Relaxed surfaces of Ti2Cr2C3 (C2/m)

Miller indices refer to the conventional cell with roughly a = 10.1 Å, b = 3.0 Å, c = 5.1 Å, beta = 107.5°. A slab's termination, or an adsorbate's site, needn't be the most stable one. Unless it was free, the lattice is the bulk crystal's, which may come from another functional.

A (31-1) slab (30 C, 20 Cr and 20 Ti atoms), relaxed in r2SCAN:
70
Lattice="6.2572 0 0 -1.6953 10.8969 0 0 0 23.7385" pbc="T T F"
C 6.213 0.013 7.482
C 4.931 4.093 7.483
C 2.237 5.461 7.482
C 0.955 9.541 7.483
Cr 1.894 0.475 7.588
C 3.658 1.396 7.552
Ti 5.583 2.077 7.626
Ti 2.971 3.428 7.647
Cr 4.175 5.923 7.588
C -0.318 6.844 7.552
Ti 1.607 7.525 7.626
Ti -1.005 8.877 7.647
Cr 0.383 5.05 7.815
Cr 2.664 10.499 7.815
Cr 4.907 4 9.549
Cr 0.93 9.449 9.549
Ti 0.101 0.13 9.717
C 5.616 2.139 9.692
C 3.019 3.516 9.708
C 0.409 4.886 9.735
Ti 2.382 5.579 9.717
C 1.639 7.588 9.692
C -0.958 8.965 9.708
C 2.69 10.335 9.735
Ti 3.631 1.455 9.768
Ti -0.345 6.903 9.768
Cr 1.125 3.016 9.887
Cr 3.406 8.464 9.887
Cr 5.639 2.04 11.666
Cr 1.663 7.489 11.666
C 0.096 0.19 11.85
C 3.741 1.557 11.869
C 1.129 2.924 11.888
Ti 3.108 3.623 11.853
Ti 0.399 4.94 11.886
C 2.377 5.638 11.85
C -0.235 7.006 11.869
C 3.41 8.373 11.888
Ti -0.868 9.071 11.853
Ti 2.68 10.389 11.886
Cr 1.843 1.074 12.072
Cr 4.124 6.522 12.072
Cr 0.1 0.099 13.851
Cr 2.381 5.547 13.851
C 1.867 0.975 14.046
Ti 3.851 1.66 13.971
Ti 1.125 2.984 14.022
C 3.097 3.677 14.003
C 0.488 5.047 14.031
C 4.148 6.424 14.046
Ti -0.125 7.108 13.971
Ti 3.406 8.433 14.022
C -0.879 9.125 14.003
C 2.769 10.495 14.031
Cr 4.857 4.563 14.19
Cr 0.881 10.011 14.19
Cr 3.124 3.513 15.924
Cr -0.853 8.961 15.924
Ti 1.9 1.038 16.113
Ti 0.535 5.135 16.091
Ti 4.181 6.486 16.113
Ti 2.816 10.583 16.091
C 3.824 1.719 16.186
Cr 5.588 2.64 16.151
C -0.152 7.167 16.186
Cr 1.612 8.088 16.151
C 1.27 3.102 16.256
C 4.833 4.47 16.255
C 3.551 8.55 16.256
C 0.856 9.919 16.255

A (001) slab (18 C, 12 Cr and 12 Ti atoms), relaxed in r2SCAN:
42
Lattice="5.24 0 0 -1.7308 5.7342 0 0 0 27.8798" pbc="T T F"
Cr 2.072 2.163 7.47
Cr 1.206 5.03 7.47
C 1.363 0.385 7.716
C 0.497 3.252 7.716
Ti -0.406 1.418 8.399
Ti -1.271 4.285 8.399
C 3.048 2.451 9.04
C 2.183 5.318 9.04
Ti 2.167 0.63 9.79
Ti 1.302 3.497 9.79
C 0.353 1.642 10.319
C -0.512 4.509 10.319
Cr 4.002 2.722 10.742
Cr 3.136 5.589 10.742
Cr 0.698 1.743 12.258
Cr -0.168 4.611 12.258
C 4.345 2.828 12.68
C 3.479 5.695 12.68
Ti 3.403 0.977 13.253
Ti 2.537 3.844 13.253
C 1.647 2.02 13.94
C 0.782 4.887 13.94
Ti 0.757 0.196 14.626
Ti -0.109 3.063 14.626
C 4.189 1.213 15.199
C 3.324 4.08 15.199
Cr 2.596 2.297 15.622
Cr 1.731 5.164 15.622
Cr 4.532 1.318 17.137
Cr 3.667 4.185 17.137
C 2.941 2.398 17.561
C 2.075 5.265 17.561
Ti 1.992 0.543 18.09
Ti 1.127 3.41 18.09
C 0.246 1.589 18.84
C -0.619 4.456 18.84
Ti 3.7 2.623 19.481
Ti 2.835 5.49 19.481
C 2.797 0.788 20.164
C 1.932 3.655 20.164
Cr 1.222 1.877 20.41
Cr 0.357 4.744 20.41

A (201) slab (24 C, 16 Cr and 16 Ti atoms), relaxed in r2SCAN:
56
Lattice="5.9898 0 0 1.5028 8.0919 0 0 0 25.9738" pbc="T T F"
Cr 2.952 0.092 7.415
Cr 5.947 0.092 7.415
C 2.977 6.99 7.606
C 5.972 6.99 7.606
Ti 1.492 5.568 8.258
Ti 4.487 5.568 8.258
C 2.985 4.094 8.359
C 5.98 4.094 8.359
Ti 1.494 2.662 8.725
Ti 4.489 2.662 8.725
C 2.983 1.066 9.046
C 5.978 1.066 9.046
Cr 2.978 7.881 9.516
Cr 5.973 7.881 9.516
Cr 2.974 4.371 10.409
Cr 5.969 4.371 10.409
C 1.475 3.101 10.757
C 4.47 3.101 10.757
Ti 2.983 1.599 11.12
Ti 5.978 1.599 11.12
C 1.47 0.098 11.448
C 4.465 0.098 11.448
Ti 1.463 6.676 11.758
Ti 4.458 6.676 11.758
C 2.972 5.176 12.189
C 5.967 5.176 12.189
Cr 1.466 3.913 12.579
Cr 4.46 3.913 12.579
Cr 1.462 0.387 13.395
Cr 4.457 0.387 13.395
C 1.458 7.216 13.784
C 4.453 7.216 13.784
Ti 2.968 5.716 14.215
Ti 5.962 5.716 14.215
C 1.457 4.202 14.526
C 4.452 4.202 14.526
Ti 2.939 2.701 14.854
Ti 5.934 2.701 14.854
C 1.453 1.199 15.216
C 4.447 1.199 15.216
Cr 4.451 8.021 15.565
Cr 7.446 8.021 15.565
Cr 1.452 4.511 16.457
Cr 4.447 4.511 16.457
C 2.939 3.234 16.927
C 5.934 3.234 16.927
Ti 1.433 1.638 17.249
Ti 4.428 1.638 17.249
C 2.937 0.206 17.615
C 5.932 0.206 17.615
Ti 2.938 6.824 17.716
Ti 5.933 6.824 17.716
C 1.453 5.402 18.368
C 4.448 5.402 18.368
Cr 2.971 4.208 18.558
Cr 5.965 4.208 18.558

A (101) slab (36 C, 24 Cr and 24 Ti atoms), relaxed in r2SCAN:
84
Lattice="5.9898 0 0 -2.9728 12.4619 0 0 0 24.7095" pbc="T T F"
C 1.472 1.691 7.334
C 4.467 1.691 7.334
C -1.528 8.026 7.284
C 1.467 8.026 7.284
Cr -0.041 2.921 7.437
Cr 2.954 2.921 7.437
Ti -0.015 9.642 7.398
Ti 2.98 9.642 7.398
C -1.509 11.131 7.364
C 1.486 11.131 7.364
Cr -0.022 6.812 7.499
Cr 2.973 6.812 7.499
Ti -0.021 0.137 7.61
Ti 2.974 0.137 7.61
C -0.026 3.374 9.298
C 2.969 3.374 9.298
Ti 1.471 4.944 9.343
Ti 4.466 4.944 9.343
Cr 1.464 2.035 9.4
Cr 4.459 2.035 9.4
C -0.024 6.489 9.371
C 2.971 6.489 9.371
Cr -1.52 10.885 9.413
Cr 1.475 10.885 9.413
Ti -1.514 8.041 9.507
Ti 1.481 8.041 9.507
C -0.024 9.584 9.466
C 2.971 9.584 9.466
Ti -0.051 0.317 11.274
Ti 2.944 0.317 11.274
C 1.457 1.854 11.348
C 4.452 1.854 11.348
C -1.518 11.228 11.336
C 1.477 11.228 11.336
Ti -0.028 3.386 11.428
Ti 2.967 3.386 11.428
C 1.464 4.94 11.413
C 4.458 4.94 11.413
Cr -0.031 6.254 11.352
Cr 2.964 6.254 11.352
Cr -0.031 9.927 11.412
Cr 2.964 9.927 11.412
Cr 1.455 1.634 13.298
Cr 4.45 1.634 13.298
C -0.04 6.622 13.296
C 2.955 6.622 13.296
Ti -1.543 8.175 13.282
Ti 1.452 8.175 13.282
C -0.053 0.334 13.374
C 2.942 0.334 13.374
Cr 1.455 5.307 13.357
Cr 4.449 5.307 13.357
C -0.033 9.707 13.362
C 2.962 9.707 13.362
Ti -1.52 11.245 13.435
Ti 1.475 11.245 13.435
C 1.448 1.978 15.243
C 4.443 1.978 15.243
Ti -0.057 3.521 15.203
Ti 2.938 3.521 15.203
Cr -0.051 0.676 15.297
Cr 2.944 0.676 15.297
C 1.448 5.072 15.338
C 4.443 5.072 15.338
Cr -0.04 9.526 15.31
Cr 2.955 9.526 15.31
Ti -0.047 6.617 15.367
Ti 2.948 6.617 15.367
C -1.545 8.187 15.411
C 1.45 8.187 15.411
Ti -1.55 11.424 17.099
Ti 1.445 11.424 17.099
Cr 1.446 4.75 17.21
Cr 4.441 4.75 17.21
C -0.062 0.431 17.346
C 2.933 0.431 17.346
Ti 1.439 1.92 17.311
Ti 4.434 1.92 17.311
Cr -1.53 8.64 17.272
Cr 1.465 8.64 17.272
C -0.043 3.535 17.426
C 2.952 3.535 17.426
C -0.048 9.87 17.376
C 2.946 9.87 17.376
